Relaxed structures: Im-3m Ta(110) on R-3m AgScO2(11-20)

9 cells of Ta(110) on 2 of AgScO2(11-20), with [3-3-1] along [2-201]; the film is strained by +3.7% and −4.2% in the plane and +0.8% along its normal. The learned potential PET-MAD placed the film on the substrate, for up to three pairs of terminations. DFT then relaxed up to 6 Å on each side of the interface, with the rest of the substrate held and the rest of the film rigid, and the same atoms of each slab alone.

The interface (Ag24O48Sc24Ta45), relaxed in r2SCAN+rVV10:
141
Lattice="-3.6943 6.1907 0 -7.3887 -6.1907 0 0 0 43.2" pbc="T T F"
O -8.162 -2.059 7.042
O -2.62 -2.059 7.042
O -8.467 2.045 7.052
O -2.925 2.044 7.052
Sc -6.468 -3.103 7.172
Ag -8.312 -0.007 7.169
Ag -2.771 -0.007 7.169
Sc -4.62 3.088 7.172
Sc -7.39 3.092 8.47
Sc -1.848 3.092 8.47
O -7.392 -4.128 8.599
O -5.54 -2.069 8.594
O -5.545 2.062 8.599
O -3.693 4.122 8.594
Ag -5.544 -0.004 8.693
Ag -3.697 6.187 8.693
Sc -6.466 -3.096 10.23
O -8.31 -2.083 10.186
O -2.769 -2.083 10.186
Ag -8.311 -0.001 10.217
Ag -2.77 -0.001 10.217
O -8.314 2.082 10.188
O -2.772 2.082 10.188
Sc -4.619 3.094 10.23
O -7.389 -4.124 11.775
Sc -3.694 -3.095 11.775
O -5.542 -2.067 11.775
Ag -5.542 0 11.775
Ag 0 0 11.775
O -5.542 2.067 11.775
Sc -1.847 3.095 11.775
O -3.694 4.124 11.775
Sc -6.465 -3.095 13.375
O -8.312 -2.067 13.375
O -2.771 -2.067 13.375
Ag -8.312 0 13.375
Ag -2.771 0 13.375
O -8.312 2.067 13.375
O -2.771 2.067 13.375
Sc -4.618 3.095 13.375
O -7.389 -4.124 14.975
Sc -3.694 -3.095 14.975
O -5.542 -2.067 14.975
Ag -5.542 0 14.975
Ag 0 0 14.975
O -5.542 2.067 14.975
Sc -1.847 3.095 14.975
O -3.694 4.124 14.975
Sc -6.465 -3.095 16.574
O -8.312 -2.067 16.574
O -2.771 -2.067 16.574
Ag -8.312 0 16.574
Ag -2.771 0 16.574
O -8.312 2.067 16.574
O -2.771 2.067 16.574
Sc -4.618 3.095 16.574
O -7.389 -4.124 18.174
Sc -3.694 -3.095 18.174
O -5.542 -2.067 18.174
Ag -5.542 0 18.174
Ag 0 0 18.174
O -5.542 2.067 18.174
Sc -1.847 3.095 18.174
O -3.694 4.124 18.174
Ag -2.786 -0.024 19.721
O -2.786 2.037 19.709
Sc -4.618 3.079 19.73
Sc -6.47 -3.104 19.758
O -8.32 -2.107 19.814
O -2.774 -2.084 19.778
Ag -8.326 -0.023 19.758
O -8.321 2.065 19.764
O -7.331 -4.203 21.338
O -5.58 2.023 21.293
Sc -1.839 2.927 21.374
Sc -7.393 3.06 21.371
O -3.661 4.048 21.381
O -5.597 -2.095 21.456
Ag -11.027 -0.075 21.47
Ag -5.588 -0.03 21.466
O -2.901 1.775 22.723
Sc -4.589 2.998 22.814
Sc -6.487 -3.171 22.93
O -8.333 2.091 22.95
O -2.703 -2.179 22.99
O -8.378 -2.534 23.152
Sc -3.892 -2.951 24.421
Ag -10.404 -0.38 24.392
Sc -2.005 2.464 24.384
Ag -2.204 -0.417 24.489
Ag -7.694 0.31 24.496
Ag -4.909 0.29 24.456
O -3.758 3.4 24.637
O -5.835 -2.557 24.948
O -7.725 -4.123 25.726
O -6.008 3.194 25.736
Ta -6.031 -1.221 26.632
Ta -4.094 3.629 26.592
Ta -5.834 -3.909 26.694
Ta -0.748 0.324 26.827
Ta -8.943 -0.369 26.938
Ta -3.59 0.929 26.925
Ta -6.484 1.574 26.889
Ta -3.245 -1.729 27.11
Ta -8.645 -3.034 27.194
Ta -6.922 -4.907 29.197
Ta -4.491 -2.899 29.206
Ta -1.98 -0.765 29.238
Ta -4.883 -0.121 29.155
Ta -7.747 0.579 29.223
Ta -5.303 2.653 29.22
Ta -2.833 4.713 29.193
Ta -7.28 -2.121 29.263
Ta -2.454 1.951 29.263
Ta -5.698 -3.895 31.573
Ta -8.571 -3.207 31.573
Ta -3.235 -1.831 31.573
Ta -6.109 -1.143 31.573
Ta -8.982 -0.456 31.573
Ta -0.772 0.232 31.573
Ta -3.646 0.92 31.573
Ta -6.519 1.608 31.573
Ta -4.056 3.672 31.573
Ta -6.93 -4.927 33.944
Ta -4.467 -2.864 33.944
Ta -7.341 -2.176 33.944
Ta -2.005 -0.8 33.944
Ta -4.878 -0.112 33.944
Ta -7.751 0.576 33.944
Ta -2.415 1.951 33.944
Ta -5.288 2.639 33.944
Ta -2.825 4.703 33.944
Ta -5.701 -3.897 36.172
Ta -8.574 -3.209 36.172
Ta -3.238 -1.834 36.172
Ta -6.111 -1.146 36.172
Ta -8.984 -0.458 36.172
Ta -0.775 0.23 36.172
Ta -3.648 0.918 36.172
Ta -6.521 1.606 36.172
Ta -4.059 3.669 36.172

The strained slab of Im-3m Ta(110) alone (Ta45), relaxed in r2SCAN+rVV10:
45
Lattice="-3.6943 6.1907 0 -7.3887 -6.1907 0 0 0 22.4" pbc="T T F"
Ta -5.718 -3.888 6.611
Ta -8.59 -3.2 6.611
Ta -3.254 -1.824 6.611
Ta -6.127 -1.136 6.611
Ta -9 -0.448 6.611
Ta -0.79 0.24 6.611
Ta -3.664 0.927 6.611
Ta -6.538 1.615 6.611
Ta -4.075 3.679 6.611
Ta -6.948 -4.92 8.864
Ta -4.485 -2.856 8.864
Ta -7.359 -2.168 8.864
Ta -2.022 -0.793 8.863
Ta -4.895 -0.105 8.864
Ta -7.769 0.583 8.864
Ta -2.433 1.959 8.864
Ta -5.306 2.647 8.864
Ta -2.843 4.71 8.864
Ta -5.717 -3.888 11.201
Ta -8.59 -3.2 11.201
Ta -3.254 -1.824 11.201
Ta -6.127 -1.136 11.201
Ta -9.001 -0.448 11.201
Ta -0.791 0.239 11.201
Ta -3.664 0.927 11.201
Ta -6.538 1.615 11.201
Ta -4.075 3.679 11.201
Ta -6.949 -4.92 13.572
Ta -4.486 -2.857 13.572
Ta -7.359 -2.169 13.572
Ta -2.023 -0.793 13.572
Ta -4.896 -0.105 13.572
Ta -7.77 0.583 13.572
Ta -2.434 1.958 13.572
Ta -5.307 2.646 13.572
Ta -2.844 4.71 13.572
Ta -5.719 -3.89 15.8
Ta -8.592 -3.202 15.8
Ta -3.256 -1.826 15.8
Ta -6.13 -1.139 15.8
Ta -9.003 -0.451 15.8
Ta -0.793 0.237 15.8
Ta -3.667 0.925 15.8
Ta -6.54 1.613 15.8
Ta -4.077 3.676 15.8
